Relaxed structures from a DFT study of these cases:
- N in place of one Si atom in the top plane of the Si-terminated NiSi2(111) surface
- N in place of one Si atom 1.4 Å below the Si-terminated NiSi2(111) surface
- N in place of one Si atom 3.0 Å below the Si-terminated NiSi2(111) surface
- N in place of one Si atom 4.6 Å below the Si-terminated NiSi2(111) surface

They can include metastable forms, forms that only their symmetry keeps from distorting, and reference structures, such as a clean host or a free molecule. Many lattices were held, and may come from another functional. Learned potentials proposed many of the starting structures, and made any amorphous part.

A slab (1 N, 16 Ni and 31 Si atoms), relaxed in rev-vdW-DF2 with the first 16 atoms held:
48
Lattice="7.6835 0 0 -3.8417 6.6541 0 0 0 24.5" pbc="T T F"
Si 0 2.218 5.5
Si 3.842 2.218 5.5
Si -1.921 5.545 5.5
Si 1.921 5.545 5.5
Ni 1.921 1.109 6.284
Ni 5.763 1.109 6.284
Ni 0 4.436 6.284
Ni 3.842 4.436 6.284
Si 0 0 7.068
Si 3.842 0 7.068
Si -1.921 3.327 7.068
Si 1.921 3.327 7.068
Si 1.921 1.109 8.637
Si 5.763 1.109 8.637
Si 0 4.436 8.637
Si 3.842 4.436 8.637
Ni -1.911 3.334 9.43
Ni 1.923 3.323 9.418
Ni -0.007 6.647 9.421
Ni 3.833 6.651 9.418
Si 0.006 2.216 10.235
Si 3.852 2.216 10.21
Si 1.911 5.537 10.231
Si -1.934 5.55 10.252
Si 7.66 0.007 11.781
Si 1.935 3.334 11.78
Si -1.891 3.369 11.803
Si -0.017 6.641 11.783
Ni 3.893 2.23 12.526
Ni 0.037 2.229 12.583
Ni 1.9 5.54 12.578
Ni -1.975 5.601 12.618
Si 5.794 1.099 13.311
Si 1.995 1.156 13.351
Si 3.811 4.425 13.372
Si -0.085 4.463 13.41
Si 3.997 2.058 14.879
Si 0.023 2.152 14.935
Si 1.768 5.366 14.989
Si -2.486 5.8 15.092
N 0.217 0.463 15.61
Ni 5.86 0.897 15.625
Ni 3.672 4.141 15.64
Ni 2.104 1.272 15.708
Ni -0.277 4.378 15.709
Si 5.623 3.155 16.419
Si 0.026 6.609 16.437
Si 1.709 3.409 16.544

A slab (1 N, 16 Ni and 31 Si atoms), relaxed in rev-vdW-DF2 with the first 16 atoms held:
48
Lattice="7.6835 0 0 -3.8417 6.6541 0 0 0 24.5" pbc="T T F"
Si 0 2.218 5.5
Si 3.842 2.218 5.5
Si -1.921 5.545 5.5
Si 1.921 5.545 5.5
Ni 1.921 1.109 6.284
Ni 5.763 1.109 6.284
Ni 0 4.436 6.284
Ni 3.842 4.436 6.284
Si 0 0 7.068
Si 3.842 0 7.068
Si -1.921 3.327 7.068
Si 1.921 3.327 7.068
Si 1.921 1.109 8.637
Si 5.763 1.109 8.637
Si 0 4.436 8.637
Si 3.842 4.436 8.637
Ni 0 0 9.426
Ni 3.845 0.001 9.428
Ni -1.92 3.327 9.408
Ni 1.923 3.329 9.428
Si -0.002 2.221 10.229
Si 3.844 2.219 10.227
Si -1.919 5.542 10.229
Si 1.921 5.545 10.241
Si 1.901 3.319 11.794
Si 5.746 3.317 11.761
Si -0.017 6.64 11.794
Si 3.821 6.642 11.788
Ni -0.035 2.205 12.568
Ni 3.823 2.207 12.566
Ni -1.949 5.52 12.568
Ni 1.899 5.532 12.598
Si 1.891 1.091 13.339
Si 5.739 1.118 13.361
Si -0.042 4.411 13.38
Si 3.838 4.41 13.361
Si 1.915 5.539 14.932
Si 0.104 2.245 14.988
Si 3.981 2.296 14.965
Si -1.844 5.619 14.988
Ni 2.089 1.204 15.569
Ni 5.873 1.157 15.685
Ni 0.085 4.483 15.674
Ni 3.94 4.504 15.685
N 3.185 6.273 15.894
Si 3.842 0.042 16.412
Si 1.959 3.303 16.412
Si -1.861 3.359 16.45

A slab (1 N, 16 Ni and 31 Si atoms), relaxed in rev-vdW-DF2 with the first 16 atoms held:
48
Lattice="7.6835 0 0 -3.8417 6.6541 0 0 0 24.5" pbc="T T F"
Si 0 2.218 5.5
Si 3.842 2.218 5.5
Si -1.921 5.545 5.5
Si 1.921 5.545 5.5
Ni 1.921 1.109 6.284
Ni 5.763 1.109 6.284
Ni 0 4.436 6.284
Ni 3.842 4.436 6.284
Si 0 0 7.068
Si 3.842 0 7.068
Si -1.921 3.327 7.068
Si 1.921 3.327 7.068
Si 1.921 1.109 8.637
Si 5.763 1.109 8.637
Si 0 4.436 8.637
Si 3.842 4.436 8.637
Ni 0.008 0 9.403
Ni 1.907 3.336 9.423
Ni 5.76 3.317 9.403
Ni 0.009 6.648 9.438
Si -0.004 2.211 10.228
Si 3.825 2.228 10.223
Si -1.915 5.527 10.226
Si 1.931 5.549 10.262
Si 3.826 0.033 11.817
Si -1.899 3.295 11.767
Si 1.858 3.379 11.806
Si 3.851 6.625 11.759
Ni 3.77 2.309 12.536
Ni -0.032 2.173 12.557
Ni -1.887 5.494 12.559
Ni 1.871 5.618 12.597
Si 1.875 1.058 13.313
Si 5.662 1.154 13.394
Si 3.984 4.399 13.42
Si 0.054 4.417 13.462
N 2.943 5.439 14.335
Si 3.679 2.055 14.895
Si -0.07 2.161 14.945
Si -1.877 5.341 15.017
Ni 1.781 0.898 15.583
Ni 5.601 1.21 15.7
Ni 3.867 4.114 15.797
Ni 0.029 4.312 15.769
Si 3.465 6.381 15.754
Si -0.031 6.564 16.318
Si 1.874 3.092 16.409
Si -1.881 3.289 16.591

A slab (1 N, 16 Ni and 31 Si atoms), relaxed in rev-vdW-DF2 with the first 16 atoms held:
48
Lattice="7.6835 0 0 -3.8417 6.6541 0 0 0 24.5" pbc="T T F"
Si 0 2.218 5.5
Si 3.842 2.218 5.5
Si -1.921 5.545 5.5
Si 1.921 5.545 5.5
Ni 1.921 1.109 6.284
Ni 5.763 1.109 6.284
Ni 0 4.436 6.284
Ni 3.842 4.436 6.284
Si 0 0 7.068
Si 3.842 0 7.068
Si -1.921 3.327 7.068
Si 1.921 3.327 7.068
Si 1.921 1.109 8.637
Si 5.763 1.109 8.637
Si 0 4.436 8.637
Si 3.842 4.436 8.637
Ni 0.001 0.001 9.405
Ni 3.838 0.007 9.415
Ni 1.925 3.321 9.413
Ni 5.759 3.325 9.432
Si -0.005 2.217 10.229
Si -1.924 5.54 10.231
Si 1.917 5.543 10.196
Si 3.843 2.219 10.254
Si 1.913 3.324 11.792
Si 5.744 3.314 11.832
Si -0.01 6.649 11.795
Si 3.819 6.64 11.777
Ni -0.022 2.205 12.545
Ni -1.946 5.527 12.548
Ni 1.903 5.537 12.48
Ni 3.834 2.216 12.601
Si 1.907 1.098 13.346
Si 5.747 1.019 13.406
Si 0.038 4.458 13.392
Si 3.75 4.47 13.41
Si -0.002 2.223 14.891
Si -1.92 5.529 14.897
Si 3.925 2.271 14.981
Ni 2.009 1.147 15.641
Ni 5.806 1.067 15.705
Ni -0.092 4.376 15.664
Ni 3.807 4.504 15.71
Si 1.876 3.432 16.218
Si 0.095 6.548 16.204
Si 5.708 3.306 16.483
N 2.669 5.99 16.529
Si 0.289 0.172 16.593

A slab (1 N, 16 Ni and 31 Si atoms), relaxed in rev-vdW-DF2 with the first 16 atoms held:
48
Lattice="7.6835 0 0 -3.8417 6.6541 0 0 0 24.5" pbc="T T F"
Si 0 2.218 5.5
Si 3.842 2.218 5.5
Si -1.921 5.545 5.5
Si 1.921 5.545 5.5
Ni 1.921 1.109 6.284
Ni 5.763 1.109 6.284
Ni 0 4.436 6.284
Ni 3.842 4.436 6.284
Si 0 0 7.068
Si 3.842 0 7.068
Si -1.921 3.327 7.068
Si 1.921 3.327 7.068
Si 1.921 1.109 8.637
Si 5.763 1.109 8.637
Si 0 4.436 8.637
Si 3.842 4.436 8.637
Ni 0.005 0 9.424
Ni -1.919 3.326 9.431
Ni 1.919 3.334 9.403
Ni -0.003 6.653 9.403
Si 0.005 2.221 10.244
Si 3.834 2.215 10.22
Si -1.915 5.537 10.244
Si 1.917 5.548 10.227
Si 1.913 3.336 11.785
Si 5.755 3.29 11.834
Si -0.005 6.619 11.788
Si 3.834 6.636 11.811
Ni 3.812 2.178 12.518
Ni 1.91 5.542 12.525
Ni 0.008 2.211 12.56
Ni -1.926 5.498 12.561
Si 1.907 1.065 13.377
Si 5.772 1.067 13.414
Si 3.791 4.42 13.39
Si 0.054 4.436 13.463
Si 3.869 2.224 14.865
Si -1.921 5.51 14.95
Si 0.069 2.176 14.96
Ni 2.06 1.067 15.651
Ni 5.78 1.268 15.682
Ni 3.897 4.338 15.662
Ni 0.088 4.409 15.72
Si 2.123 5.563 16.15
Si 1.977 3.168 16.503
Si -1.851 3.446 16.454
Si -0.166 6.52 16.665
N 5.319 0.148 17.202

A slab (1 N, 16 Ni and 31 Si atoms), relaxed in rev-vdW-DF2 with the first 16 atoms held:
48
Lattice="7.6835 0 0 -3.8417 6.6541 0 0 0 24.5" pbc="T T F"
Si 0 2.218 5.5
Si 3.842 2.218 5.5
Si -1.921 5.545 5.5
Si 1.921 5.545 5.5
Ni 1.921 1.109 6.284
Ni 5.763 1.109 6.284
Ni 0 4.436 6.284
Ni 3.842 4.436 6.284
Si 0 0 7.068
Si 3.842 0 7.068
Si -1.921 3.327 7.068
Si 1.921 3.327 7.068
Si 1.921 1.109 8.637
Si 5.763 1.109 8.637
Si 0 4.436 8.637
Si 3.842 4.436 8.637
Ni 3.838 0.016 9.422
Ni 1.934 3.332 9.416
Ni 5.76 3.317 9.423
Ni 3.838 6.647 9.377
Si 0.009 2.215 10.216
Si -1.921 5.534 10.219
Si 1.907 5.55 10.246
Si 3.848 2.226 10.291
Si 3.811 6.618 11.721
Si 1.858 3.366 11.829
Si -0.021 6.601 11.834
Si -1.842 3.324 11.851
Ni 0.038 2.107 12.496
Ni -2.004 5.546 12.502
Ni 3.838 2.233 12.594
Ni 1.915 5.59 12.558
Si 3.784 4.459 13.342
Si 1.968 1.071 13.354
Si 5.783 1.118 13.396
Si 0.219 2.213 14.771
Si 1.683 5.279 14.837
Si -2.041 5.541 14.779
Si 3.984 2.312 14.927
N 0.914 3.698 15.403
Ni 2.213 0.95 15.716
Ni 6.007 1.495 15.697
Ni 3.744 4.574 15.677
Ni -0.302 5.07 16.034
Si 0.049 0.117 16.294
Si -1.99 3.594 16.448
Si 4.325 0.357 16.603
Si 2.204 3.133 16.583

A slab (1 N, 16 Ni and 31 Si atoms), relaxed in rev-vdW-DF2 with the first 16 atoms held:
48
Lattice="7.6835 0 0 -3.8417 6.6541 0 0 0 24.5" pbc="T T F"
Si 0 2.218 5.5
Si 3.842 2.218 5.5
Si -1.921 5.545 5.5
Si 1.921 5.545 5.5
Ni 1.921 1.109 6.284
Ni 5.763 1.109 6.284
Ni 0 4.436 6.284
Ni 3.842 4.436 6.284
Si 0 0 7.068
Si 3.842 0 7.068
Si -1.921 3.327 7.068
Si 1.921 3.327 7.068
Si 1.921 1.109 8.637
Si 5.763 1.109 8.637
Si 0 4.436 8.637
Si 3.842 4.436 8.637
Ni 3.831 0.008 9.427
Ni 1.933 3.335 9.419
Ni 5.755 3.318 9.422
Ni -3.839 6.651 9.376
Si 0.014 2.22 10.206
Si 1.913 5.555 10.234
Si 3.838 2.22 10.28
Si -1.922 5.531 10.252
Si -3.818 6.64 11.714
Si -1.843 3.338 11.829
Si 1.886 3.394 11.834
Si -0.014 6.576 11.845
Ni 0.071 2.131 12.484
Ni 1.981 5.634 12.536
Ni 3.849 2.214 12.573
Ni -1.987 5.519 12.569
Si 1.971 1.027 13.348
Si 5.796 1.179 13.334
Si 3.792 4.431 13.351
Si 0.129 2.19 14.739
Si 1.912 5.809 14.849
Si 3.742 2.336 14.895
Si -2.065 5.438 14.941
Ni 1.896 1.024 15.677
Ni 5.834 1.536 15.672
Ni 3.513 4.501 15.689
N 0.407 5.659 15.682
Ni -0.444 4.011 15.827
Si 7.601 0.08 16.381
Si 1.739 3.235 16.361
Si 3.907 0.447 16.565
Si 5.276 3.495 16.709

A slab (1 N, 16 Ni and 31 Si atoms), relaxed in rev-vdW-DF2 with the first 16 atoms held:
48
Lattice="7.6835 0 0 -3.8417 6.6541 0 0 0 24.5" pbc="T T F"
Si 0 2.218 5.5
Si 3.842 2.218 5.5
Si -1.921 5.545 5.5
Si 1.921 5.545 5.5
Ni 1.921 1.109 6.284
Ni 5.763 1.109 6.284
Ni 0 4.436 6.284
Ni 3.842 4.436 6.284
Si 0 0 7.068
Si 3.842 0 7.068
Si -1.921 3.327 7.068
Si 1.921 3.327 7.068
Si 1.921 1.109 8.637
Si 5.763 1.109 8.637
Si 0 4.436 8.637
Si 3.842 4.436 8.637
Ni 0.012 -0.001 9.37
Ni 3.862 0.004 9.359
Ni 1.905 3.344 9.407
Ni 5.766 3.315 9.398
Si 3.814 2.227 10.216
Si -1.934 5.545 10.223
Si -0.021 2.162 10.28
Si 1.985 5.581 10.297
Si -0.016 6.636 11.672
Si 1.825 3.292 11.79
Si 5.651 3.269 11.782
Ni 3.685 2.121 12.518
Ni -1.742 5.412 12.54
Ni -0.16 2.131 12.611
Ni 1.697 5.461 12.595
N 0.589 0.241 12.824
Si 5.593 1.068 13.317
Si 3.81 5.315 13.268
Si 1.93 1.107 13.479
Si -0.025 4.283 13.472
Si 3.886 2.303 14.867
Si 0.023 2.247 15.035
Si -1.771 5.526 14.993
Si 1.868 5.567 14.957
Ni 3.886 4.537 15.55
Ni 1.995 1.125 15.724
Ni 5.763 1.134 15.674
Ni 0.055 4.42 15.849
Si 0.018 0.039 16.38
Si 2.037 3.359 16.392
Si 5.741 3.352 16.413
Si 3.888 0.035 16.468

A slab (1 N, 16 Ni and 31 Si atoms), relaxed in rev-vdW-DF2 with the first 16 atoms held:
48
Lattice="7.6835 0 0 -3.8417 6.6541 0 0 0 24.5" pbc="T T F"
Si 0 2.218 5.5
Si 3.842 2.218 5.5
Si -1.921 5.545 5.5
Si 1.921 5.545 5.5
Ni 1.921 1.109 6.284
Ni 5.763 1.109 6.284
Ni 0 4.436 6.284
Ni 3.842 4.436 6.284
Si 0 0 7.068
Si 3.842 0 7.068
Si -1.921 3.327 7.068
Si 1.921 3.327 7.068
Si 1.921 1.109 8.637
Si 5.763 1.109 8.637
Si 0 4.436 8.637
Si 3.842 4.436 8.637
Ni 7.646 0.038 9.422
Ni 1.901 3.308 9.405
Ni 5.723 3.375 9.398
Ni 0.027 6.635 9.407
Si -0.077 2.237 10.241
Si 3.813 2.182 10.199
Si -1.781 5.5 10.225
Si 1.977 5.532 10.287
N -2.811 6.523 11.165
Si 5.601 3.145 11.76
Si 1.839 3.262 11.773
Si 0.049 6.458 11.818
Ni 3.669 1.988 12.517
Si 1.532 0.821 12.586
Ni -0.16 2.275 12.584
Ni -1.94 5.24 12.631
Ni 1.9 5.396 12.618
Si 5.744 0.982 13.29
Si 3.776 4.259 13.353
Si -0.008 4.368 13.443
Si 3.749 2.117 14.86
Si -0.01 2.153 14.91
Si -1.981 5.54 14.925
Si 1.899 5.48 14.954
Ni 5.717 1.054 15.622
Ni -0.044 4.398 15.731
Ni 3.804 4.351 15.687
Ni 1.87 1.068 15.777
Si 5.718 3.249 16.346
Si 1.881 3.252 16.397
Si -0.057 6.622 16.378
Si 3.804 6.593 16.379
